Relaxed surfaces of NbW3 (Fm-3m)

Miller indices refer to the conventional cell with roughly a = 6.4 Å. A slab's termination, or an adsorbate's site, needn't be the most stable one. Unless it was free, the lattice is the bulk crystal's, which may come from another functional.

A (110) slab (4 Nb and 12 W atoms), relaxed in RPBE:
16
Lattice="4.5574 0 0 0 6.4451 0 0 0 21.616" pbc="T T F"
Nb 0 0 7.351
W 2.279 1.643 7.485
W 0 3.223 7.514
W 2.279 4.802 7.485
W 2.279 0 9.635
W 0 1.606 9.66
Nb 2.279 3.223 9.695
W 0 4.839 9.66
Nb 0 0 11.921
W 2.279 1.616 11.956
W 0 3.223 11.981
W 2.279 4.829 11.956
W 2.279 0 14.102
W 0 1.58 14.131
W 0 4.865 14.131
Nb 2.279 3.223 14.265

A (110) slab with O added as an adsorbate (8 Nb, 1 O and 24 W atoms), relaxed in RPBE with the first 16 atoms held:
33
Lattice="4.5574 6.4451 0 -4.5574 6.4451 0 0 0 21.616" pbc="T T F"
Nb 0 0 6.101
Nb 0 6.445 6.101
W -2.279 4.802 6.235
W 2.279 4.802 6.235
W -2.279 8.088 6.235
W 2.279 8.088 6.235
W 0 3.223 6.264
W 0 9.668 6.264
W 0 1.606 8.41
Nb -2.279 3.223 8.445
Nb 2.279 3.223 8.445
W 0 4.839 8.41
W -2.279 6.445 8.385
W 2.279 6.445 8.385
W 0 8.052 8.41
W 0 11.284 8.41
W 0.002 3.223 10.727
W -2.272 4.83 10.711
W 2.273 4.83 10.716
Nb 0.001 6.457 10.659
W -2.285 8.06 10.716
W 2.285 8.06 10.711
W 0.003 9.668 10.743
Nb 0.001 12.878 10.659
W 0.001 1.589 12.931
W 0.001 4.856 12.931
W -2.279 6.441 12.853
W 2.278 6.45 12.853
W 0.004 8.024 12.88
W 0.004 11.311 12.88
Nb -2.243 9.668 13.033
Nb 2.277 9.668 13.043
O -0.225 3.223 14.143

A (110) slab with O added as an adsorbate (8 Nb, 1 O and 24 W atoms), relaxed in RPBE with the first 16 atoms held:
33
Lattice="4.5574 6.4451 0 -4.5574 6.4451 0 0 0 21.616" pbc="T T F"
Nb 0 0 6.101
Nb 0 6.445 6.101
W -2.279 4.802 6.235
W 2.279 4.802 6.235
W -2.279 8.088 6.235
W 2.279 8.088 6.235
W 0 3.223 6.264
W 0 9.668 6.264
W 0 1.606 8.41
Nb -2.279 3.223 8.445
Nb 2.279 3.223 8.445
W 0 4.839 8.41
W -2.279 6.445 8.385
W 2.279 6.445 8.385
W 0 8.052 8.41
W 0 11.284 8.41
W -0.007 3.22 10.734
W -2.279 4.831 10.699
W 2.277 4.826 10.72
Nb 0.007 6.446 10.679
Nb 4.552 6.45 10.676
W -2.275 8.06 10.697
W 2.286 8.065 10.695
W 0.001 9.659 10.73
W -0.025 1.571 12.876
W -0.057 4.854 12.912
W 2.289 6.419 12.92
W -2.255 6.455 12.852
W -0.003 8.027 12.873
W 0.079 11.304 12.857
Nb -2.268 3.209 13.011
Nb 2.281 3.241 13.05
O 1.587 4.92 14.153
